Relaxed structures: Ag(111) on Ti-ended Ti2GaC(0001) (211 MAX structure)

The metal film is strained to fit the substrate, and the learned potential PET-MAD placed it. DFT then relaxed the substrate's upper half and the film's two nearest planes, with the rest of the film rigid.

The substrate's slab alone (24 C, 24 Ga and 48 Ti atoms), relaxed in r2SCAN+rVV10:
96
Lattice="9.1835 5.3021 0 -9.1835 5.3021 0 0 0 31.6216" pbc="T T F"
Ga -1.532 0.884 5.5
Ga 1.53 0.884 5.5
Ga -6.123 3.535 5.5
Ga -3.062 3.535 5.5
Ga -0.001 3.535 5.5
Ga 3.06 3.535 5.5
Ga 6.122 3.535 5.5
Ga -4.593 6.186 5.5
Ga -1.532 6.186 5.5
Ga 1.53 6.186 5.5
Ga 4.591 6.186 5.5
Ga -0.001 8.837 5.5
Ti -3.061 1.768 7.637
Ti 0 1.768 7.637
Ti 3.062 1.768 7.637
Ti -7.653 4.419 7.637
Ti -4.591 4.419 7.637
Ti -1.53 4.419 7.637
Ti 1.531 4.419 7.637
Ti 4.592 4.419 7.637
Ti 7.653 4.419 7.637
Ti -3.061 7.07 7.637
Ti 0 7.07 7.637
Ti 3.062 7.07 7.637
C 0 0 8.8
C -4.592 2.651 8.8
C -1.531 2.651 8.8
C 1.531 2.651 8.8
C 4.592 2.651 8.8
C -6.122 5.302 8.8
C -3.061 5.302 8.8
C 0 5.302 8.8
C 3.061 5.302 8.8
C 6.122 5.302 8.8
C -1.531 7.953 8.8
C 1.531 7.953 8.8
Ti -1.531 0.884 9.931
Ti 1.531 0.884 9.931
Ti -6.122 3.535 9.931
Ti -3.061 3.535 9.931
Ti 0 3.535 9.931
Ti 3.061 3.535 9.931
Ti 6.122 3.535 9.931
Ti -4.592 6.186 9.931
Ti -1.531 6.186 9.931
Ti 1.531 6.186 9.931
Ti 4.592 6.186 9.931
Ti 0 8.837 9.931
Ga -3.061 1.767 12.116
Ga 0 1.767 12.116
Ga 3.061 1.767 12.116
Ga -7.653 4.418 12.116
Ga -4.592 4.418 12.116
Ga -1.531 4.418 12.116
Ga 1.531 4.418 12.116
Ga 4.592 4.418 12.116
Ga 7.653 4.418 12.116
Ga -3.061 7.069 12.116
Ga 0 7.069 12.116
Ga 3.061 7.069 12.116
Ti -1.532 0.884 14.291
Ti 1.53 0.884 14.291
Ti -6.123 3.535 14.291
Ti -3.062 3.535 14.291
Ti -0.001 3.535 14.291
Ti 3.06 3.535 14.291
Ti 6.121 3.535 14.291
Ti -4.593 6.186 14.291
Ti -1.532 6.186 14.291
Ti 1.53 6.186 14.291
Ti 4.591 6.186 14.291
Ti -0.001 8.837 14.291
C -0.001 0 15.458
C -4.593 2.652 15.458
C -1.532 2.652 15.458
C 1.529 2.652 15.458
C 4.591 2.652 15.458
C -6.124 5.303 15.458
C -3.062 5.303 15.458
C -0.001 5.303 15.458
C 3.06 5.303 15.458
C 6.121 5.303 15.458
C -1.532 7.954 15.458
C 1.529 7.954 15.458
Ti -3.062 1.768 16.573
Ti -0.001 1.768 16.573
Ti 3.061 1.768 16.573
Ti -7.654 4.419 16.573
Ti -4.593 4.419 16.573
Ti -1.531 4.419 16.573
Ti 1.53 4.419 16.573
Ti 4.591 4.419 16.573
Ti 7.652 4.419 16.573
Ti -3.062 7.07 16.573
Ti -0.001 7.07 16.573
Ti 3.061 7.07 16.573

The strained film alone (52 Ag atoms), relaxed in r2SCAN+rVV10:
52
Lattice="9.1835 5.3021 0 -9.1835 5.3021 0 0 0 31.6216" pbc="T T F"
Ag 1.068 0.921 18.94
Ag -1.757 1.736 18.94
Ag 3.188 2.96 18.94
Ag 0.362 3.776 18.94
Ag -2.464 4.591 18.94
Ag 5.307 4.999 18.94
Ag -5.289 5.407 18.94
Ag 2.481 5.815 18.94
Ag -0.344 6.631 18.94
Ag -3.17 7.446 18.94
Ag 4.601 7.854 18.94
Ag 1.775 8.67 18.94
Ag -1.051 9.486 18.94
Ag -0.108 2.144 21.246
Ag -2.934 2.96 21.246
Ag 4.837 3.368 21.246
Ag -5.76 3.775 21.246
Ag 2.011 4.183 21.246
Ag -0.815 4.999 21.246
Ag 6.956 5.407 21.246
Ag -3.641 5.815 21.246
Ag 4.13 6.223 21.246
Ag -6.466 6.63 21.246
Ag 1.304 7.038 21.246
Ag -1.521 7.854 21.246
Ag 0.598 9.893 21.246
Ag -0.578 0.514 23.545
Ag 1.542 2.553 23.545
Ag -1.284 3.369 23.545
Ag 6.487 3.777 23.545
Ag -4.11 4.185 23.545
Ag 3.661 4.593 23.545
Ag -6.935 5 23.545
Ag 0.835 5.408 23.545
Ag -1.99 6.224 23.545
Ag 5.78 6.632 23.545
Ag -4.816 7.04 23.545
Ag 2.954 7.448 23.545
Ag 0.129 8.263 23.545
Ag 1.071 0.922 25.898
Ag -1.755 1.738 25.898
Ag 3.19 2.961 25.898
Ag 0.364 3.777 25.898
Ag -2.461 4.593 25.898
Ag 5.309 5 25.898
Ag -5.287 5.408 25.898
Ag 2.484 5.816 25.898
Ag -0.342 6.632 25.898
Ag -3.168 7.448 25.898
Ag 4.603 7.855 25.898
Ag 1.777 8.671 25.898
Ag -1.049 9.487 25.898
